Relaxed structures from a DFT study of InMe3 adsorbed on amorphous SiO2 with 4.1 OH per nm²

They can include metastable forms and reference structures, such as a clean host or a free molecule. Learned potentials proposed many of the starting structures, and made any amorphous part.

A slab (C3H21InO60Si29), relaxed in r2SCAN+rVV10 with the first 34 atoms held:
114
Lattice="12.0481 0 0 -0.1842 12.0409 0 0 0 32" pbc="T T F"
H 6.495 8.504 5
H 1.397 2.37 5.221
H 5.891 4.253 5.189
H 11.44 11.547 5.236
O 0.269 11.591 5.618
O 0.771 2.226 5.933
O 8.161 3.645 6.092
H 10.633 4.226 6.212
Si 6.606 3.958 6.436
Si 6.571 8.685 6.449
Si 0.771 0.764 6.654
O 7.192 10.182 6.744
H 2.94 4.14 6.884
Si 9.444 3.98 7.027
O 5.941 2.668 7.147
O 7.549 7.546 7.092
O 5.076 8.57 7.086
O 2.237 0.405 7.21
O 6.488 5.182 7.481
O 9.145 0.083 7.704
O 11.695 0.874 7.784
O 9.067 5.368 7.81
O 3.884 10.753 7.875
O 9.703 2.679 7.951
Si 7.654 6.183 7.968
Si 7.948 10.878 8
Si 3.326 0.06 8.346
Si 10.2 1.178 8.301
Si 4.285 9.267 8.312
O 8.806 9.659 8.647
O 2.967 8.441 8.835
O 6.863 11.426 9.101
O 5.329 9.28 9.562
O 2.308 11.819 9.685
Si 3.011 4.299 8.329
O 3.013 5.895 8.464
O 4.469 1.164 8.657
Si 5.359 2.516 8.662
O 4.379 3.747 8.986
O 1.802 3.606 9.156
O 7.31 6.463 9.517
Si 2.855 7.024 9.576
O 6.526 2.62 9.788
O 10.349 1.097 9.9
Si 9.183 9.478 10.222
O 1.411 6.801 10.286
O 11.724 3.292 10.538
O 10.661 10.019 10.503
O 4.134 7.035 10.585
O 9.034 3.181 10.72
Si 1.29 3.321 10.669
O 9.003 7.968 10.748
Si 7.1 11.507 10.703
Si 10.445 2.378 10.903
Si 4.981 8.394 10.921
O 7.953 0.875 11.048
Si 7.605 2.452 10.986
Si 7.673 7.062 10.966
Si 1.998 0.291 11.134
O 8.151 10.357 11.112
O 1.948 1.926 11.211
O 0.315 11.812 11.36
O 6.413 7.943 11.528
O 1.683 4.583 11.649
Si 1.169 6.132 11.746
O 5.852 11.341 11.721
Si 11.403 10.612 11.809
O 4.006 9.255 11.88
O 8.003 5.902 12.021
O 11.704 6.163 12.345
O 2.747 11.615 12.253
O 10.732 1.828 12.38
O 0.223 9.359 12.354
O 7.099 2.821 12.477
O 1.933 7.185 12.74
O 10.333 11.248 12.875
Si 3.368 10.286 12.956
O 9.382 4.171 13.432
Si 1.14 8.485 13.362
H 7.946 10.402 13.385
Si 5.913 11.39 13.367
Si 10.287 0.735 13.471
Si 8.607 5.594 13.486
O 8.731 1.015 13.81
Si 7.384 1.949 13.847
O 6.19 0.848 13.899
Si 11.275 6.519 13.896
O 9.679 6.763 13.908
O 2.279 9.503 13.881
O 7.142 10.448 13.92
O 4.554 10.75 13.938
H 10.064 4.035 14.103
O 0.081 7.817 14.408
O 7.418 5.488 14.584
O 11.256 0.975 14.739
O 11.544 5.25 14.883
H 7.271 3.807 15.092
H 7.164 6.266 15.11
O 7.307 2.837 15.171
H 0.376 5.072 15.217
H 6.499 7.985 15.197
H 11.161 0.367 15.481
H 10.039 10.477 15.505
H 7.942 7.541 16.189
C 6.99 8.075 16.17
In 7.43 10.206 16.37
C 9.555 10.701 16.46
H 4.971 11.435 16.535
H 9.661 11.758 16.715
H 6.421 0.61 16.798
H 6.33 7.686 16.944
C 5.932 11.627 17.01
H 10.055 10.109 17.228
H 5.805 11.524 18.09

A slab (C3H21InO60Si29), relaxed in r2SCAN+rVV10 with the first 34 atoms held:
114
Lattice="12.0481 0 0 -0.1842 12.0409 0 0 0 32" pbc="T T F"
H 6.495 8.504 5
H 1.397 2.37 5.221
H 5.891 4.253 5.189
H 11.44 11.547 5.236
O 0.269 11.591 5.618
O 0.771 2.226 5.933
O 8.161 3.645 6.092
H 10.633 4.226 6.212
Si 6.606 3.958 6.436
Si 6.571 8.685 6.449
Si 0.771 0.764 6.654
O 7.192 10.182 6.744
H 2.94 4.14 6.884
Si 9.444 3.98 7.027
O 5.941 2.668 7.147
O 7.549 7.546 7.092
O 5.076 8.57 7.086
O 2.237 0.405 7.21
O 6.488 5.182 7.481
O 9.145 0.083 7.704
O 11.695 0.874 7.784
O 9.067 5.368 7.81
O 3.884 10.753 7.875
O 9.703 2.679 7.951
Si 7.654 6.183 7.968
Si 7.948 10.878 8
Si 3.326 0.06 8.346
Si 10.2 1.178 8.301
Si 4.285 9.267 8.312
O 8.806 9.659 8.647
O 2.967 8.441 8.835
O 6.863 11.426 9.101
O 5.329 9.28 9.562
O 2.308 11.819 9.685
Si 3.006 4.287 8.335
O 2.96 5.881 8.487
O 4.468 1.169 8.661
Si 5.367 2.518 8.672
O 4.386 3.756 8.983
O 1.808 3.563 9.158
O 7.315 6.415 9.534
Si 2.842 7.028 9.585
O 6.526 2.621 9.819
O 10.357 1.081 9.9
Si 9.203 9.463 10.21
O 1.414 6.831 10.337
O 10.698 9.968 10.486
O 11.728 3.261 10.564
O 4.14 7.033 10.567
Si 1.294 3.294 10.673
O 9.003 7.949 10.703
Si 7.115 11.481 10.705
O 9.051 3.17 10.765
Si 10.452 2.341 10.922
Si 4.968 8.403 10.911
O 7.973 0.852 11.029
Si 7.619 2.426 11.01
Si 7.657 7.077 10.962
Si 2.017 0.272 11.146
O 8.192 10.355 11.1
O 1.945 1.905 11.234
O 0.351 11.75 11.376
O 6.412 7.995 11.488
O 1.678 4.568 11.639
O 5.877 11.309 11.733
Si 1.171 6.111 11.773
Si 11.448 10.532 11.799
O 3.967 9.242 11.858
H 4.714 5.29 12.072
O 7.945 6.046 12.164
O 0.256 9.26 12.33
O 2.785 11.622 12.264
O 10.716 1.788 12.407
O 11.714 6.157 12.381
O 7.186 2.735 12.535
O 1.987 7.117 12.798
H 4.341 3.757 12.883
O 10.391 11.171 12.87
C 4.747 4.761 13.023
Si 3.378 10.277 12.958
H 5.789 4.669 13.321
Si 1.177 8.447 13.39
Si 5.965 11.27 13.386
Si 10.327 0.636 13.476
H 8.033 10.419 13.582
Si 8.225 6.474 13.721
O 9.683 7.219 13.738
O 8.777 0.898 13.837
Si 7.425 1.828 13.884
Si 11.17 6.632 13.863
O 2.28 9.505 13.878
O 7.131 10.243 13.874
O 4.58 10.674 13.94
O 6.253 0.72 13.957
H 7.018 8.35 14.137
O 7.085 7.405 14.348
O 0.142 7.774 14.444
H 1.351 4.145 14.462
O 8.341 5.129 14.632
In 3.61 5.774 14.551
O 11.289 0.705 14.771
O 11.051 5.363 14.874
H 9.246 4.976 14.954
H 7.578 3.693 15.053
O 7.373 2.746 15.188
H 11.864 4.918 15.158
H 4.543 8.298 15.186
C 1.956 4.517 15.296
H 11.186 1.424 15.396
C 4.039 7.515 15.747
H 2.381 3.637 15.785
H 1.362 5.054 16.041
H 3.133 7.919 16.199
H 4.712 7.196 16.546

A slab (C3H21InO60Si29), relaxed in r2SCAN+rVV10 with the first 34 atoms held:
114
Lattice="12.0481 0 0 -0.1842 12.0409 0 0 0 32" pbc="T T F"
H 6.495 8.504 5
H 1.397 2.37 5.221
H 5.891 4.253 5.189
H 11.44 11.547 5.236
O 0.269 11.591 5.618
O 0.771 2.226 5.933
O 8.161 3.645 6.092
H 10.633 4.226 6.212
Si 6.606 3.958 6.436
Si 6.571 8.685 6.449
Si 0.771 0.764 6.654
O 7.192 10.182 6.744
H 2.94 4.14 6.884
Si 9.444 3.98 7.027
O 5.941 2.668 7.147
O 7.549 7.546 7.092
O 5.076 8.57 7.086
O 2.237 0.405 7.21
O 6.488 5.182 7.481
O 9.145 0.083 7.704
O 11.695 0.874 7.784
O 9.067 5.368 7.81
O 3.884 10.753 7.875
O 9.703 2.679 7.951
Si 7.654 6.183 7.968
Si 7.948 10.878 8
Si 3.326 0.06 8.346
Si 10.2 1.178 8.301
Si 4.285 9.267 8.312
O 8.806 9.659 8.647
O 2.967 8.441 8.835
O 6.863 11.426 9.101
O 5.329 9.28 9.562
O 2.308 11.819 9.685
Si 3.014 4.296 8.332
O 3.009 5.892 8.464
O 4.472 1.165 8.661
Si 5.365 2.515 8.667
O 4.386 3.748 8.988
O 1.809 3.595 9.162
O 7.318 6.417 9.535
Si 2.85 7.021 9.576
O 6.535 2.625 9.801
O 10.349 1.089 9.902
Si 9.202 9.467 10.212
O 1.409 6.788 10.289
O 10.694 9.978 10.486
O 11.733 3.268 10.556
O 4.135 7.031 10.579
Si 1.3 3.31 10.676
O 8.999 7.955 10.713
Si 7.111 11.486 10.705
O 9.053 3.174 10.779
Si 10.46 2.349 10.923
Si 4.96 8.404 10.912
O 7.959 0.861 11.046
Si 7.616 2.436 10.997
Si 7.651 7.082 10.963
Si 2.014 0.281 11.143
O 8.189 10.362 11.099
O 1.954 1.915 11.221
O 0.339 11.778 11.368
O 6.408 8.001 11.49
O 1.687 4.572 11.654
O 5.871 11.315 11.729
Si 1.178 6.123 11.756
Si 11.434 10.563 11.797
O 3.97 9.261 11.852
O 7.927 6.044 12.167
O 2.773 11.627 12.268
O 10.733 1.807 12.411
O 11.714 6.151 12.361
O 0.243 9.308 12.35
O 7.133 2.772 12.51
O 1.968 7.17 12.73
O 10.357 11.205 12.848
Si 3.376 10.282 12.96
Si 1.181 8.461 13.37
Si 5.964 11.27 13.381
Si 10.325 0.663 13.481
H 8.034 10.41 13.523
Si 8.234 6.465 13.719
O 9.695 7.193 13.729
O 8.774 0.975 13.828
Si 7.398 1.846 13.836
Si 11.194 6.634 13.843
O 6.245 0.731 13.941
O 2.291 9.504 13.886
O 7.144 10.258 13.861
O 4.582 10.681 13.941
H 7.032 8.338 14.163
O 7.107 7.394 14.369
O 0.152 7.778 14.429
O 8.36 5.104 14.617
O 11.262 0.695 14.786
O 11.091 5.367 14.863
H 7.568 3.753 14.964
H 9.252 4.975 14.986
O 7.316 2.808 15.135
H 11.842 5.017 15.346
H 11.097 1.352 15.471
H 10.307 3.049 15.815
H 8.257 11.66 16.378
H 6.554 11.925 16.794
C 10.177 2.906 16.893
C 7.767 0.069 17.108
In 8.129 2.197 17.328
H 10.93 2.199 17.256
H 10.38 3.867 17.371
H 6.913 4.57 17.932
H 7.735 11.604 18.063
H 5.823 3.253 18.398
C 6.861 3.585 18.4
H 7.186 3.688 19.436

A slab (C3H21InO60Si29), relaxed in r2SCAN+rVV10 with the first 34 atoms held:
114
Lattice="12.0481 0 0 -0.1842 12.0409 0 0 0 32" pbc="T T F"
H 6.495 8.504 5
H 1.397 2.37 5.221
H 5.891 4.253 5.189
H 11.44 11.547 5.236
O 0.269 11.591 5.618
O 0.771 2.226 5.933
O 8.161 3.645 6.092
H 10.633 4.226 6.212
Si 6.606 3.958 6.436
Si 6.571 8.685 6.449
Si 0.771 0.764 6.654
O 7.192 10.182 6.744
H 2.94 4.14 6.884
Si 9.444 3.98 7.027
O 5.941 2.668 7.147
O 7.549 7.546 7.092
O 5.076 8.57 7.086
O 2.237 0.405 7.21
O 6.488 5.182 7.481
O 9.145 0.083 7.704
O 11.695 0.874 7.784
O 9.067 5.368 7.81
O 3.884 10.753 7.875
O 9.703 2.679 7.951
Si 7.654 6.183 7.968
Si 7.948 10.878 8
Si 3.326 0.06 8.346
Si 10.2 1.178 8.301
Si 4.285 9.267 8.312
O 8.806 9.659 8.647
O 2.967 8.441 8.835
O 6.863 11.426 9.101
O 5.329 9.28 9.562
O 2.308 11.819 9.685
Si 3.022 4.288 8.323
O 3.032 5.885 8.447
O 4.472 1.162 8.659
Si 5.365 2.513 8.663
O 4.389 3.746 8.99
O 1.815 3.562 9.125
O 7.336 6.42 9.543
Si 2.858 7.013 9.557
O 6.542 2.627 9.782
O 10.359 1.105 9.904
O 1.407 6.768 10.239
Si 9.178 9.498 10.222
O 10.652 10.045 10.509
O 11.759 3.273 10.551
O 4.136 7.028 10.571
O 9.056 3.202 10.729
Si 1.33 3.293 10.651
O 9.015 7.979 10.714
Si 7.088 11.508 10.711
Si 10.463 2.384 10.902
Si 4.966 8.395 10.915
O 7.972 0.875 11.025
Si 7.628 2.45 10.97
Si 7.681 7.093 10.965
Si 1.996 0.27 11.137
O 8.129 10.352 11.105
O 1.972 1.902 11.215
O 0.307 11.81 11.358
O 6.408 7.968 11.511
O 1.77 4.558 11.594
Si 1.188 6.081 11.695
O 5.828 11.397 11.728
Si 11.396 10.613 11.824
O 3.997 9.239 11.886
O 8.029 6.082 12.177
O 11.719 6.02 12.274
O 2.711 11.569 12.263
O 10.682 1.89 12.416
O 0.17 9.346 12.393
O 7.148 2.814 12.471
O 1.91 7.166 12.679
O 10.352 11.284 12.887
Si 3.324 10.239 12.972
Si 1.081 8.41 13.358
Si 5.87 11.398 13.383
Si 10.277 0.752 13.483
Si 8.364 6.461 13.72
O 8.696 0.937 13.797
Si 7.386 1.932 13.836
H 7.646 8.705 13.765
O 6.17 0.862 13.941
Si 11.447 6.192 13.894
O 2.236 9.431 13.878
O 7.083 10.437 13.904
O 4.511 10.742 13.936
O 8.323 8.061 14.05
H 7.943 10.873 13.964
O 9.863 6.027 14.1
O 0.02 7.653 14.342
O 7.3 5.649 14.656
O 11.19 1.03 14.786
H 11.906 4.19 14.812
O 0.198 5.086 14.754
H 7.35 3.868 14.955
O 7.468 2.911 15.094
H 10.037 10.45 15.311
H 6.963 6.123 15.425
H 11.007 0.474 15.552
H 5.831 8.585 15.726
H 8.73 11.365 16.134
C 9.443 10.544 16.224
In 8.487 8.604 16.508
C 6.327 8.352 16.67
H 10.793 7.111 16.798
H 9.411 6.002 16.881
H 6.031 7.35 16.993
H 10.121 10.743 17.057
C 9.777 6.986 17.173
H 5.934 9.047 17.415
H 9.819 7.014 18.265

A slab (H12O60Si29), relaxed in r2SCAN+rVV10 with the first 34 atoms held:
101
Lattice="12.0481 0 0 -0.1842 12.0409 0 0 0 28" pbc="T T F"
H 6.495 8.504 5
H 1.397 2.37 5.221
H 5.891 4.253 5.189
H 11.44 11.547 5.236
O 0.269 11.591 5.618
O 0.771 2.226 5.933
O 8.161 3.645 6.092
H 10.633 4.226 6.212
Si 6.606 3.958 6.436
Si 6.571 8.685 6.449
Si 0.771 0.764 6.654
O 7.192 10.182 6.744
H 2.94 4.14 6.884
Si 9.444 3.98 7.027
O 5.941 2.668 7.147
O 7.549 7.546 7.092
O 5.076 8.57 7.086
O 2.237 0.405 7.21
O 6.488 5.182 7.481
O 9.145 0.083 7.704
O 11.695 0.874 7.784
O 9.067 5.368 7.81
O 3.884 10.753 7.875
O 9.703 2.679 7.951
Si 7.654 6.183 7.968
Si 7.948 10.878 8
Si 3.326 0.06 8.346
Si 10.2 1.178 8.301
Si 4.285 9.267 8.312
O 8.806 9.659 8.647
O 2.967 8.441 8.835
O 6.863 11.426 9.101
O 5.329 9.28 9.562
O 2.308 11.819 9.685
Si 3.015 4.296 8.329
O 3.022 5.893 8.459
O 4.47 1.163 8.656
Si 5.362 2.513 8.663
O 4.381 3.743 8.989
O 1.802 3.607 9.156
O 7.309 6.461 9.518
Si 2.858 7.021 9.57
O 6.534 2.614 9.785
O 10.35 1.1 9.902
Si 9.18 9.48 10.221
O 1.411 6.794 10.272
O 11.724 3.291 10.546
O 10.656 10.025 10.508
O 4.134 7.033 10.583
Si 1.291 3.318 10.668
O 9.003 7.967 10.744
Si 7.088 11.5 10.708
O 9.032 3.175 10.755
Si 10.447 2.373 10.913
Si 4.975 8.398 10.92
Si 7.599 2.438 10.996
Si 7.669 7.068 10.961
Si 2 0.288 11.136
O 7.959 0.864 11.05
O 8.143 10.35 11.107
O 1.949 1.924 11.211
O 0.316 11.811 11.361
O 6.406 7.939 11.528
O 1.689 4.581 11.648
Si 1.172 6.129 11.733
O 5.84 11.343 11.72
Si 11.397 10.618 11.815
O 3.994 9.252 11.874
O 7.991 5.913 12.028
O 11.706 6.156 12.329
O 2.746 11.614 12.257
O 10.744 1.83 12.394
O 0.21 9.359 12.36
O 7.064 2.797 12.478
O 1.933 7.186 12.725
O 10.332 11.261 12.879
Si 3.373 10.287 12.96
H 7.935 10.31 13.336
Si 1.141 8.484 13.355
Si 5.944 11.326 13.38
Si 10.268 0.741 13.478
Si 8.581 5.632 13.503
O 9.286 4.176 13.559
O 8.726 1.049 13.827
O 6.202 0.79 13.925
Si 7.346 1.932 13.855
Si 11.282 6.513 13.879
O 9.691 6.769 13.892
O 2.276 9.5 13.877
O 7.137 10.355 13.873
O 4.556 10.728 13.944
H 10.049 4.089 14.146
O 0.093 7.8 14.403
O 7.375 5.613 14.598
H 6.706 6.301 14.584
O 11.219 0.967 14.771
O 11.535 5.229 14.854
H 7.211 3.802 15.079
H 0.374 4.998 15.133
O 7.205 2.839 15.167
H 10.986 0.537 15.594
